Relaxed structures from a DFT study of H at the coincidence interface of Ru(0001) with two sheets of graphene

They can include metastable forms and reference structures, such as a clean host or a free molecule. Learned potentials proposed many of the starting structures, and made any amorphous part.

A periodic cell (C64HRu91), relaxed in r2SCAN+rVV10 with the first 45 atoms held:
156
Lattice="9.4387 2.3355 0 -6.7419 7.0064 0 -5.3935 1.557 21.6788" pbc="T T T"
C 0.652 2.34 15.32
C -6.762 7.011 15.32
C -4.403 7.597 15.32
C -5.752 7.985 15.275
C -1.706 1.754 15.358
C -3.054 2.145 15.386
C -0.696 2.728 15.373
C 3.01 2.925 15.358
C 1.661 3.314 15.373
C -3.391 3.509 15.397
C 5.372 3.507 15.397
C -4.739 3.899 15.386
C 4.023 3.898 15.386
C -5.076 5.262 15.358
C 3.686 5.261 15.397
C -6.424 5.65 15.373
C -4.065 6.236 15.373
C -8.11 7.398 15.373
C -3.393 8.57 15.373
C -1.033 4.089 15.487
C -2.381 4.481 15.474
C 1.326 4.673 15.488
C 2.339 5.649 15.474
C -2.72 5.847 15.488
C 2.005 7.013 15.487
C -2.046 8.182 15.487
C 0.319 8.764 15.488
C -1.033 9.153 15.474
C -0.021 5.062 15.56
C -0.358 6.428 15.624
C -1.71 6.819 15.56
C 0.657 7.403 15.56
Ru -3.054 1.765 18.671
Ru -7.096 4.091 18.667
Ru -4.411 4.089 18.671
Ru -1.71 4.089 18.667
Ru 1.001 4.087 18.668
Ru 3.694 4.088 18.671
Ru -8.449 6.44 18.668
Ru -5.756 6.429 18.675
Ru -3.065 6.421 18.668
Ru -0.358 6.428 18.653
Ru -7.097 8.766 18.675
Ru -4.402 8.759 18.675
Ru -1.707 8.768 18.667
Ru -0.364 0.192 1.161
Ru -1.714 2.53 1.157
Ru 0.986 2.53 1.158
Ru 3.683 2.532 1.155
Ru 6.38 2.53 1.158
Ru -3.061 4.864 1.155
Ru -0.364 4.865 1.159
Ru 2.335 4.865 1.156
Ru 5.03 4.865 1.155
Ru -4.407 7.2 1.162
Ru -1.711 7.201 1.158
Ru 0.985 7.202 1.161
Ru 3.683 7.199 1.156
Ru 0.984 0.968 3.286
Ru -3.063 3.304 3.287
Ru -0.368 3.302 3.284
Ru 2.331 3.305 3.288
Ru 5.027 3.306 3.286
Ru 7.723 3.302 3.289
Ru -4.411 5.638 3.289
Ru -1.715 5.639 3.286
Ru 0.983 5.639 3.284
Ru 3.68 5.642 3.283
Ru -3.06 7.975 3.282
Ru -0.364 7.975 3.29
Ru 2.332 7.976 3.292
Ru -1.72 2.524 5.419
Ru 0.975 2.524 5.409
Ru 3.675 2.515 5.408
Ru 6.369 2.524 5.417
Ru -3.066 4.854 5.419
Ru -0.376 4.853 5.41
Ru 2.335 4.858 5.412
Ru 5.023 4.864 5.417
Ru -7.108 7.194 5.417
Ru -4.409 7.187 5.417
Ru -1.722 7.189 5.415
Ru 0.983 7.187 5.417
Ru 3.682 7.188 5.421
Ru -3.071 3.283 7.547
Ru -0.373 3.293 7.54
Ru 2.326 3.295 7.523
Ru 5.011 3.306 7.522
Ru -4.42 5.64 7.55
Ru -1.711 5.631 7.549
Ru 0.972 5.614 7.517
Ru -5.75 7.965 7.518
Ru -3.068 7.964 7.541
Ru -1.72 0.962 7.554
Ru 3.667 5.628 7.552
Ru -0.377 7.96 7.553
Ru 2.336 7.962 7.553
Ru -1.71 2.529 9.604
Ru 0.971 2.49 9.57
Ru 3.685 2.533 9.58
Ru -5.763 4.818 9.616
Ru -0.388 4.84 9.602
Ru 2.293 4.849 9.613
Ru 5.045 4.84 9.634
Ru -3.067 4.853 9.564
Ru -7.089 7.182 9.575
Ru -4.413 7.175 9.646
Ru -1.726 7.189 9.592
Ru 0.966 7.158 9.552
Ru -0.394 9.52 9.56
H 0.963 8.729 10.427
C 1.155 2.321 11.802
C 3.568 2.891 11.837
C 0.84 3.704 11.846
C 3.201 4.275 11.813
C -3.192 4.864 11.801
C 4.219 5.248 11.825
C -4.567 5.252 11.844
C -4.211 8.94 11.8
C -3.874 2.493 11.91
C -1.519 3.083 11.926
C -2.86 3.482 11.861
C -0.504 4.1 11.914
C -5.593 4.297 11.905
C 1.856 4.697 11.897
C -4.913 6.62 11.91
C -3.869 7.574 11.865
C -2.176 5.839 12.051
C -2.502 7.194 12.074
C -6.595 8.354 12.12
C -1.192 1.733 12.231
C 5.903 3.475 12.244
C -0.828 5.454 12.153
C -6.264 6.999 12.179
C -1.843 9.514 12.21
C 1.521 6.041 12.273
C 2.524 7.011 12.298
C 0.176 6.416 12.419
C -1.51 8.161 12.368
C -7.246 6.027 12.483
C -8.938 7.778 12.466
C -0.171 7.773 12.584
C 0.844 8.752 12.632
Ru -4.405 2.532 20.713
Ru -1.71 2.534 20.709
Ru -5.757 4.866 20.71
Ru -3.058 4.866 20.707
Ru -0.36 4.87 20.702
Ru 2.338 4.868 20.709
Ru -9.8 7.205 20.708
Ru -7.105 7.204 20.709
Ru -4.405 7.201 20.707
Ru -1.707 7.202 20.701
Ru 0.986 7.203 20.703
Ru -5.753 9.54 20.709
Ru -3.054 9.538 20.711

A periodic cell (C64HRu91), relaxed in r2SCAN+rVV10 with the first 45 atoms held:
156
Lattice="9.4387 2.3355 0 -6.7419 7.0064 0 -5.3935 1.557 21.6788" pbc="T T T"
C 0.652 2.34 15.32
C -6.762 7.011 15.32
C -4.403 7.597 15.32
C -5.752 7.985 15.275
C -1.706 1.754 15.358
C -3.054 2.145 15.386
C -0.696 2.728 15.373
C 3.01 2.925 15.358
C 1.661 3.314 15.373
C -3.391 3.509 15.397
C 5.372 3.507 15.397
C -4.739 3.899 15.386
C 4.023 3.898 15.386
C -5.076 5.262 15.358
C 3.686 5.261 15.397
C -6.424 5.65 15.373
C -4.065 6.236 15.373
C -8.11 7.398 15.373
C -3.393 8.57 15.373
C -1.033 4.089 15.487
C -2.381 4.481 15.474
C 1.326 4.673 15.488
C 2.339 5.649 15.474
C -2.72 5.847 15.488
C 2.005 7.013 15.487
C -2.046 8.182 15.487
C 0.319 8.764 15.488
C -1.033 9.153 15.474
C -0.021 5.062 15.56
C -0.358 6.428 15.624
C -1.71 6.819 15.56
C 0.657 7.403 15.56
Ru -3.054 1.765 18.671
Ru -7.096 4.091 18.667
Ru -4.411 4.089 18.671
Ru -1.71 4.089 18.667
Ru 1.001 4.087 18.668
Ru 3.694 4.088 18.671
Ru -8.449 6.44 18.668
Ru -5.756 6.429 18.675
Ru -3.065 6.421 18.668
Ru -0.358 6.428 18.653
Ru -7.097 8.766 18.675
Ru -4.402 8.759 18.675
Ru -1.707 8.768 18.667
Ru -0.36 0.203 1.159
Ru -1.708 2.541 1.159
Ru 0.987 2.541 1.161
Ru 3.687 2.541 1.156
Ru 6.383 2.54 1.156
Ru -3.056 4.874 1.156
Ru -0.359 4.872 1.16
Ru 2.34 4.873 1.156
Ru 5.036 4.874 1.157
Ru -4.403 7.211 1.163
Ru -1.708 7.21 1.159
Ru 0.989 7.209 1.161
Ru 3.687 7.208 1.155
Ru 0.989 0.984 3.288
Ru -3.054 3.318 3.286
Ru -0.359 3.318 3.292
Ru 2.338 3.318 3.292
Ru 5.035 3.318 3.289
Ru 7.73 3.319 3.292
Ru -4.403 5.656 3.289
Ru -1.707 5.655 3.291
Ru 0.989 5.653 3.287
Ru 3.688 5.652 3.286
Ru -3.055 7.991 3.287
Ru -0.36 7.99 3.287
Ru 2.336 7.988 3.286
Ru -1.711 2.538 5.42
Ru 0.993 2.539 5.42
Ru 3.69 2.54 5.421
Ru 6.38 2.537 5.42
Ru -3.057 4.876 5.41
Ru -0.361 4.88 5.42
Ru 2.34 4.876 5.41
Ru 5.037 4.875 5.421
Ru -7.104 7.211 5.408
Ru -4.403 7.215 5.42
Ru -1.709 7.217 5.422
Ru 0.985 7.212 5.418
Ru 3.685 7.21 5.409
Ru -1.705 0.977 7.545
Ru -3.058 3.328 7.54
Ru 2.344 3.326 7.548
Ru 3.688 5.648 7.531
Ru -4.401 5.657 7.524
Ru -1.717 5.662 7.546
Ru 0.997 5.652 7.539
Ru -5.761 7.985 7.533
Ru -3.064 7.99 7.549
Ru 2.333 7.99 7.527
Ru -0.36 3.317 7.558
Ru 5.04 3.329 7.55
Ru -0.358 7.979 7.554
Ru -5.752 4.871 9.544
Ru -1.76 2.52 9.589
Ru 1.035 2.509 9.584
Ru 3.675 2.528 9.593
Ru -3.057 4.908 9.593
Ru -0.354 4.932 9.568
Ru 2.357 4.865 9.59
Ru 5.04 4.887 9.64
Ru -7.125 7.187 9.588
Ru -4.429 7.215 9.627
Ru -1.683 7.206 9.621
Ru 0.993 7.197 9.617
Ru -0.356 9.564 9.589
H -0.353 3.331 10.349
C 4.765 3.118 11.822
C -5.687 4.864 11.758
C -6.018 6.248 11.825
C -3.657 6.808 11.833
C -2.642 7.783 11.827
C -3.007 9.165 11.848
C -0.604 9.744 11.843
C -3.975 3.105 11.929
C -4.316 4.47 11.852
C 4.424 4.485 11.856
C -3.292 5.426 11.925
C 2.726 6.223 11.946
C -7.36 6.652 11.897
C -5.004 7.232 11.889
C -1.298 7.369 11.907
C 1.062 7.976 11.884
C -0.285 8.368 11.856
C 3.049 4.865 11.994
C -2.291 1.373 12.143
C 1.377 6.61 12.053
C 2.396 2.547 12.175
C -2.626 2.725 12.207
C -7.69 7.995 12.222
C -5.349 8.589 12.197
C 2.058 3.902 12.302
C -1.971 5.051 12.309
C -0.967 6.023 12.27
C 0.053 1.952 12.428
C 0.377 5.645 12.356
C -1.638 3.698 12.478
C 0.723 4.289 12.528
C -0.288 3.31 12.605
Ru -4.403 2.536 20.714
Ru -1.708 2.539 20.709
Ru -5.754 4.87 20.708
Ru -3.056 4.87 20.71
Ru -0.358 4.874 20.702
Ru 2.339 4.872 20.709
Ru -9.798 7.21 20.708
Ru -7.102 7.208 20.709
Ru -4.403 7.206 20.708
Ru -1.704 7.205 20.702
Ru 0.988 7.207 20.702
Ru -5.751 9.545 20.708
Ru -3.053 9.542 20.71

A periodic cell (C64HRu91), relaxed in r2SCAN+rVV10 with the first 45 atoms held:
156
Lattice="9.4387 2.3355 0 -6.7419 7.0064 0 -5.3935 1.557 21.6788" pbc="T T T"
C 0.652 2.34 15.32
C -6.762 7.011 15.32
C -4.403 7.597 15.32
C -5.752 7.985 15.275
C -1.706 1.754 15.358
C -3.054 2.145 15.386
C -0.696 2.728 15.373
C 3.01 2.925 15.358
C 1.661 3.314 15.373
C -3.391 3.509 15.397
C 5.372 3.507 15.397
C -4.739 3.899 15.386
C 4.023 3.898 15.386
C -5.076 5.262 15.358
C 3.686 5.261 15.397
C -6.424 5.65 15.373
C -4.065 6.236 15.373
C -8.11 7.398 15.373
C -3.393 8.57 15.373
C -1.033 4.089 15.487
C -2.381 4.481 15.474
C 1.326 4.673 15.488
C 2.339 5.649 15.474
C -2.72 5.847 15.488
C 2.005 7.013 15.487
C -2.046 8.182 15.487
C 0.319 8.764 15.488
C -1.033 9.153 15.474
C -0.021 5.062 15.56
C -0.358 6.428 15.624
C -1.71 6.819 15.56
C 0.657 7.403 15.56
Ru -3.054 1.765 18.671
Ru -7.096 4.091 18.667
Ru -4.411 4.089 18.671
Ru -1.71 4.089 18.667
Ru 1.001 4.087 18.668
Ru 3.694 4.088 18.671
Ru -8.449 6.44 18.668
Ru -5.756 6.429 18.675
Ru -3.065 6.421 18.668
Ru -0.358 6.428 18.653
Ru -7.097 8.766 18.675
Ru -4.402 8.759 18.675
Ru -1.707 8.768 18.667
Ru -0.357 0.201 1.165
Ru -1.707 2.537 1.165
Ru 0.991 2.536 1.166
Ru 3.688 2.538 1.168
Ru 6.383 2.537 1.163
Ru -3.055 4.871 1.163
Ru -0.359 4.872 1.165
Ru 2.34 4.872 1.162
Ru 5.036 4.871 1.157
Ru -4.402 7.208 1.166
Ru -1.705 7.209 1.165
Ru 0.992 7.206 1.167
Ru 3.689 7.206 1.166
Ru 0.991 0.979 3.304
Ru -3.055 3.315 3.297
Ru -0.357 3.314 3.297
Ru 2.34 3.317 3.297
Ru 5.037 3.315 3.298
Ru 7.732 3.314 3.296
Ru -4.4 5.649 3.295
Ru -1.705 5.649 3.297
Ru 3.689 5.649 3.301
Ru 0.992 5.651 3.297
Ru -3.053 7.987 3.3
Ru -0.357 7.986 3.299
Ru 2.341 7.985 3.298
Ru -1.71 2.535 5.429
Ru 0.991 2.538 5.425
Ru 3.692 2.541 5.432
Ru 6.386 2.541 5.432
Ru -3.056 4.867 5.429
Ru -0.357 4.869 5.427
Ru 2.344 4.873 5.426
Ru 5.038 4.871 5.428
Ru -7.103 7.206 5.423
Ru -4.401 7.199 5.424
Ru -1.704 7.207 5.422
Ru 0.995 7.208 5.43
Ru 3.693 7.201 5.433
Ru 2.339 3.342 7.543
Ru -5.769 7.972 7.526
Ru -3.023 7.976 7.538
Ru -1.698 0.976 7.564
Ru -3.042 3.315 7.566
Ru -0.37 3.315 7.551
Ru 5.041 3.306 7.564
Ru -4.399 5.639 7.561
Ru 0.997 5.644 7.571
Ru -1.708 5.651 7.574
Ru 3.68 5.653 7.569
Ru -0.357 7.986 7.571
Ru 2.351 7.981 7.556
H 2.378 1.804 8.697
Ru -1.712 2.539 9.646
Ru 0.935 2.553 9.648
Ru -3.062 4.88 9.624
Ru -0.363 4.883 9.579
Ru 2.334 4.861 9.63
Ru 5.041 4.872 9.581
Ru -7.089 7.175 9.601
Ru -4.388 7.19 9.641
Ru -1.676 7.198 9.588
Ru 0.991 7.188 9.58
Ru -0.331 9.546 9.619
Ru 3.753 2.546 9.727
Ru -5.752 4.854 9.659
C -4.42 2.562 11.81
C -5.432 6.645 11.834
C -7.12 8.404 11.85
C -4.757 8.982 11.847
C -1.727 1.79 11.886
C 0.637 2.395 11.884
C 2.999 2.952 11.862
C -3.394 3.545 11.94
C 5.358 3.518 11.892
C -5.096 5.277 11.873
C 3.652 5.291 11.905
C -6.808 7.026 11.85
C -4.397 7.601 11.881
C -2.04 3.159 12.018
C -6.131 4.324 11.97
C 2.633 4.335 11.961
C -3.717 4.903 11.992
C -9.484 7.787 11.954
C -2.396 9.535 11.953
C 0.303 3.746 12.232
C -7.812 6.061 12.192
C -3.063 7.217 12.235
C -1.038 4.127 12.307
C 1.306 4.715 12.301
C -2.725 5.864 12.321
C 1.964 7.043 12.256
C -2.06 8.185 12.281
C 0.287 8.78 12.275
C -1.386 5.477 12.509
C 0.973 6.068 12.483
C -0.718 7.815 12.482
C -0.376 6.454 12.605
Ru -4.403 2.535 20.715
Ru -1.707 2.539 20.711
Ru -5.754 4.869 20.712
Ru -3.054 4.869 20.708
Ru -0.358 4.872 20.705
Ru 2.34 4.872 20.711
Ru -9.798 7.207 20.71
Ru -7.103 7.207 20.713
Ru -4.402 7.204 20.712
Ru -1.705 7.205 20.706
Ru 0.989 7.206 20.707
Ru -5.75 9.544 20.712
Ru -3.051 9.541 20.712

A periodic cell (C64HRu90), relaxed in r2SCAN+rVV10 with the first 45 atoms held:
155
Lattice="9.4387 2.3355 0 -6.7419 7.0064 0 -5.3935 1.557 21.6788" pbc="T T T"
C 0.652 2.34 15.32
C -6.762 7.011 15.32
C -4.403 7.597 15.32
C -5.752 7.985 15.275
C -1.706 1.754 15.358
C -3.054 2.145 15.386
C -0.696 2.728 15.373
C 3.01 2.925 15.358
C 1.661 3.314 15.373
C -3.391 3.509 15.397
C 5.372 3.507 15.397
C -4.739 3.899 15.386
C 4.023 3.898 15.386
C -5.076 5.262 15.358
C 3.686 5.261 15.397
C -6.424 5.65 15.373
C -4.065 6.236 15.373
C -8.11 7.398 15.373
C -3.393 8.57 15.373
C -1.033 4.089 15.487
C -2.381 4.481 15.474
C 1.326 4.673 15.488
C 2.339 5.649 15.474
C -2.72 5.847 15.488
C 2.005 7.013 15.487
C -2.046 8.182 15.487
C 0.319 8.764 15.488
C -1.033 9.153 15.474
C -0.021 5.062 15.56
C -0.358 6.428 15.624
C -1.71 6.819 15.56
C 0.657 7.403 15.56
Ru -3.054 1.765 18.671
Ru -7.096 4.091 18.667
Ru -4.411 4.089 18.671
Ru -1.71 4.089 18.667
Ru 1.001 4.087 18.668
Ru 3.694 4.088 18.671
Ru -8.449 6.44 18.668
Ru -5.756 6.429 18.675
Ru -3.065 6.421 18.668
Ru -0.358 6.428 18.653
Ru -7.097 8.766 18.675
Ru -4.402 8.759 18.675
Ru -1.707 8.768 18.667
Ru -0.359 0.202 1.172
Ru -1.709 2.535 1.165
Ru 0.991 2.536 1.171
Ru 3.687 2.539 1.165
Ru 6.383 2.538 1.163
Ru -3.056 4.87 1.163
Ru -0.359 4.872 1.17
Ru 2.34 4.872 1.162
Ru 5.035 4.872 1.175
Ru -4.404 7.207 1.171
Ru -1.707 7.209 1.169
Ru 0.991 7.207 1.17
Ru 3.689 7.206 1.165
Ru 0.99 0.979 3.311
Ru -3.056 3.314 3.302
Ru -0.358 3.312 3.3
Ru 2.34 3.317 3.312
Ru 5.037 3.316 3.3
Ru 7.729 3.314 3.313
Ru -4.402 5.647 3.314
Ru 0.991 5.649 3.298
Ru 3.688 5.649 3.3
Ru -1.707 5.651 3.298
Ru -3.056 7.987 3.3
Ru -0.357 7.985 3.298
Ru 2.34 7.987 3.3
Ru -1.714 2.537 5.436
Ru 0.993 2.54 5.436
Ru 3.691 2.542 5.433
Ru 6.38 2.539 5.439
Ru -3.055 4.866 5.434
Ru -0.358 4.868 5.436
Ru 2.342 4.871 5.432
Ru 5.038 4.873 5.441
Ru -7.104 7.207 5.439
Ru -4.401 7.202 5.438
Ru -1.711 7.206 5.435
Ru 0.991 7.209 5.435
Ru 3.691 7.198 5.438
Ru -5.749 7.986 7.542
Ru -1.71 0.98 7.574
Ru -3.093 3.295 7.573
Ru -0.364 3.313 7.558
Ru 2.337 3.313 7.565
Ru 5.053 3.352 7.56
Ru -4.402 5.641 7.575
Ru -1.698 5.642 7.572
Ru 3.726 5.639 7.559
Ru 0.99 5.66 7.568
Ru -3.053 7.991 7.554
Ru -0.371 7.976 7.567
Ru 2.34 7.979 7.553
H 4.075 4.283 9.363
Ru 0.945 2.541 9.597
Ru -1.737 2.556 9.646
Ru -5.755 4.856 9.649
Ru -3.081 4.867 9.615
Ru -0.346 4.87 9.588
Ru 2.349 4.863 9.614
Ru -7.074 7.158 9.599
Ru -4.381 7.239 9.596
Ru -1.718 7.193 9.584
Ru 0.975 7.22 9.579
Ru -0.328 9.547 9.617
Ru 3.725 2.543 9.657
C -1.705 1.76 11.847
C 0.666 2.366 11.832
C -5.409 6.617 11.819
C -6.78 7 11.842
C -4.374 7.577 11.835
C -7.095 8.376 11.811
C -4.727 8.957 11.814
C 3.027 2.927 11.859
C -2.018 3.13 11.926
C -3.382 3.503 11.918
C 5.375 3.51 11.95
C -3.695 4.87 11.922
C -5.073 5.252 11.862
C -9.465 7.767 11.933
C -4.396 2.534 11.963
C -6.097 4.294 11.973
C 2.671 4.31 11.952
C 3.7 5.263 11.971
C -2.371 9.522 11.953
C 0.332 3.722 12.147
C -3.032 7.189 12.146
C -1.008 4.104 12.201
C 1.337 4.691 12.24
C -2.695 5.834 12.216
C -7.786 6.034 12.161
C 1.993 7.018 12.238
C -2.032 8.159 12.218
C 0.309 8.755 12.231
C -1.357 5.449 12.422
C 1.001 6.043 12.448
C -0.693 7.788 12.435
C -0.35 6.426 12.555
Ru -4.403 2.535 20.718
Ru -1.708 2.538 20.714
Ru -5.753 4.869 20.715
Ru -3.055 4.87 20.714
Ru -0.357 4.875 20.704
Ru 2.34 4.871 20.714
Ru -9.797 7.207 20.715
Ru -7.102 7.207 20.716
Ru -4.403 7.204 20.716
Ru -1.703 7.204 20.704
Ru 0.986 7.205 20.706
Ru -5.75 9.543 20.715
Ru -3.052 9.542 20.715

A periodic cell (C64Ru91), relaxed in r2SCAN+rVV10 with the first 45 atoms held:
155
Lattice="9.4387 2.3355 0 -6.7419 7.0064 0 -5.3935 1.557 21.6788" pbc="T T T"
C 0.652 2.34 15.32
C -6.762 7.011 15.32
C -4.403 7.597 15.32
C -5.752 7.985 15.275
C -1.706 1.754 15.358
C -3.054 2.145 15.386
C -0.696 2.728 15.373
C 3.01 2.925 15.358
C 1.661 3.314 15.373
C -3.391 3.509 15.397
C 5.372 3.507 15.397
C -4.739 3.899 15.386
C 4.023 3.898 15.386
C -5.076 5.262 15.358
C 3.686 5.261 15.397
C -6.424 5.65 15.373
C -4.065 6.236 15.373
C -8.11 7.398 15.373
C -3.393 8.57 15.373
C -1.033 4.089 15.487
C -2.381 4.481 15.474
C 1.326 4.673 15.488
C 2.339 5.649 15.474
C -2.72 5.847 15.488
C 2.005 7.013 15.487
C -2.046 8.182 15.487
C 0.319 8.764 15.488
C -1.033 9.153 15.474
C -0.021 5.062 15.56
C -0.358 6.428 15.624
C -1.71 6.819 15.56
C 0.657 7.403 15.56
Ru -3.054 1.765 18.671
Ru -7.096 4.091 18.667
Ru -4.411 4.089 18.671
Ru -1.71 4.089 18.667
Ru 1.001 4.087 18.668
Ru 3.694 4.088 18.671
Ru -8.449 6.44 18.668
Ru -5.756 6.429 18.675
Ru -3.065 6.421 18.668
Ru -0.358 6.428 18.653
Ru -7.097 8.766 18.675
Ru -4.402 8.759 18.675
Ru -1.707 8.768 18.667
Ru -0.358 0.203 1.168
Ru -1.708 2.538 1.168
Ru 0.99 2.538 1.168
Ru 3.687 2.539 1.168
Ru 6.383 2.539 1.165
Ru -3.055 4.873 1.165
Ru -0.36 4.874 1.168
Ru 2.339 4.874 1.165
Ru 5.035 4.874 1.159
Ru -4.403 7.21 1.168
Ru -1.706 7.21 1.168
Ru 0.991 7.208 1.167
Ru 3.688 7.208 1.168
Ru 0.99 0.982 3.305
Ru -3.056 3.317 3.3
Ru -0.359 3.316 3.299
Ru 2.339 3.319 3.296
Ru 5.036 3.318 3.3
Ru 7.731 3.316 3.297
Ru -4.402 5.652 3.297
Ru -1.706 5.652 3.299
Ru 0.991 5.653 3.299
Ru 3.688 5.652 3.3
Ru -3.055 7.99 3.299
Ru -0.359 7.989 3.299
Ru 2.34 7.988 3.299
Ru -1.71 2.538 5.435
Ru 0.992 2.541 5.43
Ru 3.687 2.543 5.435
Ru 6.383 2.542 5.434
Ru -3.058 4.872 5.433
Ru -0.358 4.873 5.43
Ru 2.341 4.872 5.433
Ru 5.035 4.874 5.432
Ru -7.104 7.211 5.43
Ru -4.402 7.206 5.43
Ru -1.708 7.211 5.43
Ru 0.992 7.211 5.43
Ru 3.69 7.207 5.435
Ru -5.752 7.988 7.542
Ru -1.704 0.982 7.566
Ru -3.044 3.319 7.566
Ru -0.366 3.316 7.558
Ru 2.338 3.316 7.565
Ru 5.032 3.307 7.566
Ru -4.405 5.654 7.566
Ru -1.709 5.652 7.574
Ru 0.992 5.651 7.574
Ru 3.68 5.66 7.566
Ru -3.052 7.995 7.557
Ru -0.357 7.991 7.573
Ru 2.343 7.982 7.557
Ru 0.962 2.539 9.603
Ru -3.069 4.886 9.622
Ru -0.365 4.885 9.584
Ru 2.335 4.855 9.622
Ru 5.035 4.874 9.576
Ru -7.087 7.184 9.604
Ru -4.388 7.233 9.603
Ru -1.692 7.21 9.584
Ru 0.984 7.197 9.584
Ru -0.34 9.551 9.622
Ru 3.702 2.54 9.659
Ru -1.715 2.551 9.659
Ru -5.757 4.859 9.658
C -4.4 2.535 11.8
C -5.414 6.619 11.833
C -7.098 8.377 11.834
C -4.734 8.956 11.832
C -1.706 1.762 11.866
C 0.661 2.369 11.858
C 3.022 2.923 11.865
C -3.375 3.52 11.898
C 5.379 3.49 11.899
C -5.078 5.254 11.867
C 3.673 5.266 11.899
C -6.787 7 11.86
C -4.377 7.576 11.857
C -2.017 3.134 11.967
C -6.11 4.299 11.969
C 2.656 4.307 11.956
C -3.696 4.879 11.956
C -9.463 7.759 11.957
C -2.376 9.513 11.967
C 0.326 3.719 12.205
C -7.789 6.035 12.205
C -3.04 7.191 12.203
C -1.014 4.103 12.266
C 1.328 4.688 12.287
C -2.702 5.839 12.285
C 1.988 7.018 12.267
C -2.037 8.16 12.264
C 0.309 8.754 12.287
C -1.364 5.45 12.48
C 0.996 6.042 12.481
C -0.696 7.789 12.48
C -0.355 6.427 12.596
Ru -4.404 2.536 20.717
Ru -1.707 2.54 20.713
Ru -5.755 4.87 20.713
Ru -3.055 4.87 20.711
Ru -0.358 4.873 20.707
Ru 2.34 4.872 20.711
Ru -9.798 7.208 20.711
Ru -7.103 7.207 20.713
Ru -4.402 7.205 20.713
Ru -1.705 7.206 20.707
Ru 0.988 7.207 20.707
Ru -5.751 9.545 20.713
Ru -3.052 9.541 20.713

A slab (C64HRu91), relaxed in r2SCAN+rVV10 with the first 45 atoms held:
156
Lattice="9.4387 2.3355 0 -6.7419 7.0064 0 0 0 32.23" pbc="T T F"
C 0.99 0.979 9.718
C 2.339 0.591 9.763
C 3.349 1.564 9.815
C 0.652 2.34 9.763
C 9.419 2.34 9.763
C -0.696 2.728 9.815
C 8.071 2.727 9.815
C 3.01 2.925 9.8
C 1.661 3.314 9.815
C 5.372 3.507 9.839
C 4.023 3.898 9.829
C 7.733 4.089 9.8
C 6.385 4.48 9.829
C 3.686 5.261 9.839
C 6.048 5.844 9.839
C -4.065 6.236 9.815
C 4.7 6.234 9.829
C 4.363 7.597 9.8
C 3.015 7.985 9.815
C 4.696 1.176 9.93
C 7.061 1.758 9.931
C 5.709 2.147 9.916
C -1.033 4.089 9.93
C -2.381 4.481 9.916
C 1.326 4.673 9.931
C 2.339 5.649 9.916
C -2.72 5.847 9.931
C 2.005 7.013 9.93
C -0.021 5.062 10.002
C -1.71 6.819 10.002
C 0.657 7.403 10.002
C -0.358 6.428 10.066
Ru -0.355 1.76 13.117
Ru 2.34 1.753 13.117
Ru 5.035 1.762 13.11
Ru -1.71 4.089 13.11
Ru 1.001 4.087 13.111
Ru 3.694 4.088 13.114
Ru 6.385 4.1 13.114
Ru -5.756 6.429 13.117
Ru -3.065 6.421 13.111
Ru -0.358 6.428 13.096
Ru 2.343 6.426 13.11
Ru 5.028 6.424 13.114
Ru 0.99 8.775 13.111
C 2.322 0.59 6.477
C 4.682 1.174 6.507
C -0.374 1.369 6.476
C 7.042 1.758 6.508
C 1.985 1.953 6.476
C 0.637 2.342 6.478
C 9.401 2.342 6.478
C 4.345 2.536 6.496
C 2.997 2.925 6.488
C -2.06 3.12 6.496
C 6.705 3.12 6.497
C 5.356 3.51 6.497
C 0.3 3.704 6.498
C -1.049 4.093 6.507
C 7.716 4.093 6.488
C 2.659 4.288 6.497
C 1.311 4.677 6.508
C -3.745 4.872 6.496
C 5.019 4.872 6.495
C 3.671 5.261 6.498
C -1.386 5.456 6.52
C -2.734 5.845 6.507
C 6.03 5.845 6.497
C 0.974 6.04 6.521
C -0.374 6.429 6.527
C -5.431 6.624 6.476
C 3.334 6.624 6.497
C 1.985 7.013 6.508
C -3.071 7.207 6.497
C 4.345 7.597 6.488
C -0.711 7.791 6.52
C 1.648 8.375 6.499
Ru -1.707 2.537 15.158
Ru 0.992 2.536 15.156
Ru 3.69 2.534 15.158
Ru 6.384 2.536 15.157
Ru 9.08 2.535 15.156
Ru -3.055 4.869 15.157
Ru -0.357 4.872 15.151
Ru 2.341 4.87 15.157
Ru 5.036 4.87 15.162
Ru -4.402 7.204 15.155
Ru -1.705 7.205 15.151
Ru 0.99 7.205 15.151
Ru 3.686 7.204 15.158
Ru -0.358 1.756 17.289
Ru 2.338 1.755 17.289
Ru 5.036 1.754 17.287
Ru -1.706 4.093 17.287
Ru 0.989 4.093 17.286
Ru 3.686 4.091 17.29
Ru 6.384 4.091 17.289
Ru -5.752 6.428 17.289
Ru -3.053 6.427 17.287
Ru -0.358 6.427 17.285
Ru 2.336 6.427 17.287
Ru 5.035 6.428 17.289
Ru 0.989 8.761 17.287
Ru -1.706 2.533 19.421
Ru 0.99 2.532 19.424
Ru 3.686 2.533 19.421
Ru 6.384 2.533 19.421
Ru 9.081 2.534 19.424
Ru -3.056 4.87 19.421
Ru -0.358 4.869 19.421
Ru 2.338 4.868 19.421
Ru 5.035 4.869 19.421
Ru -4.405 7.205 19.424
Ru -1.708 7.204 19.421
Ru 0.99 7.205 19.421
Ru 3.686 7.205 19.421
Ru -0.359 1.757 21.565
Ru 2.339 1.756 21.564
Ru 5.035 1.755 21.555
Ru -1.706 4.092 21.556
Ru 0.991 4.091 21.562
Ru 3.686 4.093 21.556
Ru 6.383 4.09 21.555
Ru -5.752 6.426 21.565
Ru -3.056 6.427 21.562
Ru -0.358 6.427 21.557
Ru 2.338 6.427 21.556
Ru 5.037 6.427 21.555
Ru 0.99 8.764 21.562
Ru -1.712 2.536 23.681
Ru 0.991 2.535 23.696
Ru 3.692 2.539 23.681
Ru 6.381 2.534 23.689
Ru 9.081 2.534 23.697
Ru -3.052 4.868 23.689
Ru -0.357 4.87 23.686
Ru 2.34 4.873 23.689
Ru 5.036 4.87 23.692
Ru -4.402 7.206 23.697
Ru -1.706 7.206 23.686
Ru 0.992 7.206 23.686
Ru 3.689 7.199 23.681
Ru 5.035 1.754 25.731
Ru -1.703 4.094 25.731
Ru 0.992 4.107 25.732
Ru 3.685 4.096 25.732
Ru 6.381 4.089 25.732
Ru -3.043 6.421 25.732
Ru -0.358 6.429 25.729
Ru 2.337 6.431 25.731
Ru 5.04 6.429 25.732
Ru 0.978 8.758 25.732
Ru -0.369 1.762 25.753
Ru 2.348 1.766 25.753
Ru -5.75 6.417 25.753
H 0.992 0.977 26.822
